Relaxed crystal structures

Y4N3 (R-3m), relaxed in r2SCAN+rVV10:
{"group": "R-3m", "cell": {"a": 3.479, "c": 34.479}, "sites": [["Y", "6c", 0, 0, 0.1189], ["Y", "6c", 0, 0, 0.3727], ["N", "3a", 0, 0, 0], ["N", "6c", 0, 0, 0.2495]]}

Y4ON3 (R-3m), relaxed in r2SCAN+rVV10:
{"group": "R-3m", "cell": {"a": 3.438, "c": 33.623}, "sites": [["Y", "6c", 0, 0, 0.1232], ["Y", "6c", 0, 0, 0.3744], ["N", "3a", 0, 0, 0], ["N", "6c", 0, 0, 0.2474], ["O", "3b", 0, 0, 0.5]]}

Y3ThN4 (R-3m), relaxed in r2SCAN+rVV10:
{"group": "R-3m", "cell": {"a": 3.506, "c": 34.383}, "sites": [["Th", "3a", 0, 0, 0], ["Y", "3b", 0, 0, 0.5], ["Y", "6c", 0, 0, 0.2471], ["N", "6c", 0, 0, 0.1257], ["N", "6c", 0, 0, 0.3768]]}

LaY3ON3 (R3m), relaxed in r2SCAN+rVV10:
{"group": "R3m", "cell": {"a": 3.487, "c": 34.768}, "sites": [["Y", "3a", 0, 0, 0.126], ["Y", "3a", 0, 0, 0.8778], ["La", "3a", 0, 0, 0.3751], ["Y", "3a", 0, 0, 0.6247], ["N", "3a", 0, 0, 0.9938], ["N", "3a", 0, 0, 0.2453], ["N", "3a", 0, 0, 0.7598], ["O", "3a", 0, 0, 0.5032]]}

SrY6ThON7 (P4/mmm), relaxed in r2SCAN+rVV10:
{"group": "P4/mmm", "cell": {"a": 3.502, "c": 19.88}, "sites": [["Th", "1a", 0, 0, 0], ["N", "1c", 0.5, 0.5, 0], ["N", "2g", 0, 0, 0.1259], ["Y", "2h", 0.5, 0.5, 0.131], ["Y", "2g", 0, 0, 0.2511], ["N", "2h", 0.5, 0.5, 0.2498], ["N", "2g", 0, 0, 0.3691], ["Y", "2h", 0.5, 0.5, 0.3715], ["Sr", "1b", 0, 0, 0.5], ["O", "1d", 0.5, 0.5, 0.5]]}

BaY6ThON7 (P4/mmm), relaxed in r2SCAN+rVV10:
{"group": "P4/mmm", "cell": {"a": 3.533, "c": 20.222}, "sites": [["Th", "1a", 0, 0, 0], ["N", "1c", 0.5, 0.5, 0], ["N", "2g", 0, 0, 0.123], ["Y", "2h", 0.5, 0.5, 0.1281], ["Y", "2g", 0, 0, 0.2457], ["N", "2h", 0.5, 0.5, 0.2447], ["N", "2g", 0, 0, 0.3604], ["Y", "2h", 0.5, 0.5, 0.3633], ["Ba", "1b", 0, 0, 0.5], ["O", "1d", 0.5, 0.5, 0.5]]}

CaY6ThON7 (P4/mmm), relaxed in r2SCAN+rVV10:
{"group": "P4/mmm", "cell": {"a": 3.481, "c": 19.639}, "sites": [["Th", "1a", 0, 0, 0], ["N", "1c", 0.5, 0.5, 0], ["N", "2g", 0, 0, 0.128], ["Y", "2h", 0.5, 0.5, 0.1331], ["Y", "2g", 0, 0, 0.2551], ["N", "2h", 0.5, 0.5, 0.2534], ["N", "2g", 0, 0, 0.376], ["Y", "2h", 0.5, 0.5, 0.3775], ["Ca", "1b", 0, 0, 0.5], ["O", "1d", 0.5, 0.5, 0.5]]}

CaY6ZrON7 (P4/mmm), relaxed in r2SCAN+rVV10:
{"group": "P4/mmm", "cell": {"a": 3.416, "c": 19.316}, "sites": [["Zr", "1a", 0, 0, 0], ["N", "1c", 0.5, 0.5, 0], ["N", "2g", 0, 0, 0.1164], ["Y", "2h", 0.5, 0.5, 0.1221], ["Y", "2g", 0, 0, 0.2487], ["N", "2h", 0.5, 0.5, 0.2475], ["N", "2g", 0, 0, 0.3727], ["Y", "2h", 0.5, 0.5, 0.3743], ["Ca", "1b", 0, 0, 0.5], ["O", "1d", 0.5, 0.5, 0.5]]}

CaY6ZrCON6 (P4/mmm), relaxed in r2SCAN+rVV10:
{"group": "P4/mmm", "cell": {"a": 3.424, "c": 19.468}, "sites": [["Zr", "1a", 0, 0, 0], ["C", "1c", 0.5, 0.5, 0], ["N", "2g", 0, 0, 0.1209], ["Y", "2h", 0.5, 0.5, 0.1239], ["Y", "2g", 0, 0, 0.2496], ["N", "2h", 0.5, 0.5, 0.2504], ["N", "2g", 0, 0, 0.3737], ["Y", "2h", 0.5, 0.5, 0.375], ["Ca", "1b", 0, 0, 0.5], ["O", "1d", 0.5, 0.5, 0.5]]}

CaY6ThCON6 (P4/mmm), relaxed in r2SCAN+rVV10:
{"group": "P4/mmm", "cell": {"a": 3.495, "c": 19.737}, "sites": [["Th", "1a", 0, 0, 0], ["C", "1c", 0.5, 0.5, 0], ["N", "2g", 0, 0, 0.1309], ["Y", "2h", 0.5, 0.5, 0.1346], ["Y", "2g", 0, 0, 0.2561], ["N", "2h", 0.5, 0.5, 0.2554], ["N", "2g", 0, 0, 0.3767], ["Y", "2h", 0.5, 0.5, 0.3782], ["Ca", "1b", 0, 0, 0.5], ["O", "1d", 0.5, 0.5, 0.5]]}

CaY10HfON11 (P4/mmm), relaxed in r2SCAN+rVV10:
{"group": "P4/mmm", "cell": {"a": 3.423, "c": 29.091}, "sites": [["Hf", "1a", 0, 0, 0], ["N", "1c", 0.5, 0.5, 0], ["N", "2g", 0, 0, 0.0755], ["Y", "2h", 0.5, 0.5, 0.081], ["Y", "2g", 0, 0, 0.1654], ["N", "2h", 0.5, 0.5, 0.1631], ["N", "2g", 0, 0, 0.2474], ["Y", "2h", 0.5, 0.5, 0.2489], ["Y", "2g", 0, 0, 0.3328], ["N", "2h", 0.5, 0.5, 0.3324], ["N", "2g", 0, 0, 0.4156], ["Y", "2h", 0.5, 0.5, 0.4165], ["Ca", "1b", 0, 0, 0.5], ["O", "1d", 0.5, 0.5, 0.5]]}

CaY14HfON15 (P4/mmm), relaxed in r2SCAN+D4:
{"group": "P4/mmm", "cell": {"a": 3.43, "c": 38.877}, "sites": [["Hf", "1a", 0, 0, 0], ["N", "1c", 0.5, 0.5, 0], ["N", "2g", 0, 0, 0.0562], ["Y", "2h", 0.5, 0.5, 0.0607], ["Y", "2g", 0, 0, 0.1241], ["N", "2h", 0.5, 0.5, 0.1218], ["N", "2g", 0, 0, 0.1849], ["Y", "2h", 0.5, 0.5, 0.1865], ["Y", "2g", 0, 0, 0.2492], ["N", "2h", 0.5, 0.5, 0.2483], ["N", "2g", 0, 0, 0.3114], ["Y", "2h", 0.5, 0.5, 0.312], ["Y", "2g", 0, 0, 0.3748], ["N", "2h", 0.5, 0.5, 0.3748], ["N", "2g", 0, 0, 0.4369], ["Y", "2h", 0.5, 0.5, 0.4375], ["Ca", "1b", 0, 0, 0.5], ["O", "1d", 0.5, 0.5, 0.5]]}

CaY14HfON15 (P4/mmm), relaxed in r2SCAN+rVV10:
{"group": "P4/mmm", "cell": {"a": 3.431, "c": 38.877}, "sites": [["Hf", "1a", 0, 0, 0], ["N", "1c", 0.5, 0.5, 0], ["N", "2g", 0, 0, 0.0562], ["Y", "2h", 0.5, 0.5, 0.0607], ["Y", "2g", 0, 0, 0.1241], ["N", "2h", 0.5, 0.5, 0.1218], ["N", "2g", 0, 0, 0.1849], ["Y", "2h", 0.5, 0.5, 0.1865], ["Y", "2g", 0, 0, 0.2492], ["N", "2h", 0.5, 0.5, 0.2483], ["N", "2g", 0, 0, 0.3114], ["Y", "2h", 0.5, 0.5, 0.312], ["Y", "2g", 0, 0, 0.3748], ["N", "2h", 0.5, 0.5, 0.3748], ["N", "2g", 0, 0, 0.4369], ["Y", "2h", 0.5, 0.5, 0.4375], ["Ca", "1b", 0, 0, 0.5], ["O", "1d", 0.5, 0.5, 0.5]]}

CaY14HfON15 (Imm2), relaxed in r2SCAN+rVV10:
{"group": "Imm2", "cell": {"a": 9.712, "b": 9.702, "c": 9.702}, "sites": [["Hf", "2a", 0, 0, 0], ["Y", "2a", 0, 0, 0.5], ["Y", "2b", 0, 0.5, 0.0029], ["Ca", "2b", 0, 0.5, 0.4997], ["Y", "4c", 0.246, 0, 0.2482], ["Y", "4c", 0.2506, 0, 0.7517], ["Y", "4d", 0, 0.2508, 0.2506], ["Y", "4d", 0, 0.2463, 0.7499], ["Y", "8e", 0.25, 0.2488, 0.0001], ["N", "2a", 0, 0, 0.2383], ["N", "2a", 0, 0, 0.7615], ["N", "2b", 0, 0.5, 0.2432], ["O", "2b", 0, 0.5, 0.7541], ["N", "4c", 0.2313, 0, 0.0011], ["N", "4c", 0.2515, 0, 0.4983], ["N", "4d", 0, 0.2394, -0.0011], ["N", "4d", 0, 0.2453, 0.5016], ["N", "8e", 0.2511, 0.2488, 0.2501]]}

CaY14HfON15 (P4mm), relaxed in r2SCAN+rVV10:
{"group": "P4mm", "cell": {"a": 3.431, "c": 38.888}, "sites": [["Hf", "1a", 0, 0, 0], ["N", "1a", 0, 0, 0.0566], ["Ca", "1a", 0, 0, 0.1232], ["N", "1a", 0, 0, 0.1846], ["Y", "1a", 0, 0, 0.2484], ["N", "1a", 0, 0, 0.3102], ["Y", "1a", 0, 0, 0.3742], ["N", "1a", 0, 0, 0.4365], ["Y", "1a", 0, 0, 0.4998], ["N", "1a", 0, 0, 0.5628], ["Y", "1a", 0, 0, 0.6255], ["N", "1a", 0, 0, 0.689], ["Y", "1a", 0, 0, 0.7511], ["N", "1a", 0, 0, 0.8155], ["Y", "1a", 0, 0, 0.8763], ["N", "1a", 0, 0, 0.944], ["N", "1b", 0.5, 0.5, 0.0005], ["Y", "1b", 0.5, 0.5, 0.0605], ["O", "1b", 0.5, 0.5, 0.1207], ["Y", "1b", 0.5, 0.5, 0.1859], ["N", "1b", 0.5, 0.5, 0.2468], ["Y", "1b", 0.5, 0.5, 0.3113], ["N", "1b", 0.5, 0.5, 0.3734], ["Y", "1b", 0.5, 0.5, 0.437], ["N", "1b", 0.5, 0.5, 0.4997], ["Y", "1b", 0.5, 0.5, 0.5626], ["N", "1b", 0.5, 0.5, 0.6259], ["Y", "1b", 0.5, 0.5, 0.6883], ["N", "1b", 0.5, 0.5, 0.7522], ["Y", "1b", 0.5, 0.5, 0.8139], ["N", "1b", 0.5, 0.5, 0.8785], ["Y", "1b", 0.5, 0.5, 0.9395]]}

CaY14HfON15 (Pmma), relaxed in r2SCAN+rVV10:
{"group": "Pmma", "cell": {"a": 6.864, "b": 3.426, "c": 38.854}, "sites": [["N", "2e", 0.25, 0, 0.0025], ["Hf", "2e", 0.25, 0, 0.0619], ["N", "2e", 0.25, 0, 0.1187], ["Y", "2e", 0.25, 0, 0.1865], ["N", "2e", 0.25, 0, 0.2479], ["Y", "2e", 0.25, 0, 0.3118], ["N", "2e", 0.25, 0, 0.3747], ["Y", "2e", 0.25, 0, 0.4374], ["O", "2e", 0.25, 0, 0.5], ["Y", "2e", 0.25, 0, 0.5626], ["N", "2e", 0.25, 0, 0.6253], ["Y", "2e", 0.25, 0, 0.6882], ["N", "2e", 0.25, 0, 0.7519], ["Y", "2e", 0.25, 0, 0.8139], ["N", "2e", 0.25, 0, 0.8782], ["Y", "2e", 0.25, 0, 0.9384], ["Y", "2b", 0, 0.5, 0], ["N", "4j", 0.0187, 0.5, 0.0611], ["Y", "4j", 0.0005, 0.5, 0.1232], ["N", "4j", 0.0013, 0.5, 0.1848], ["Y", "4j", -0.0002, 0.5, 0.249], ["N", "4j", 0.0001, 0.5, 0.3112], ["Y", "4j", 0, 0.5, 0.3747], ["N", "4j", 0, 0.5, 0.4368], ["Ca", "2d", 0, 0.5, 0.5]]}
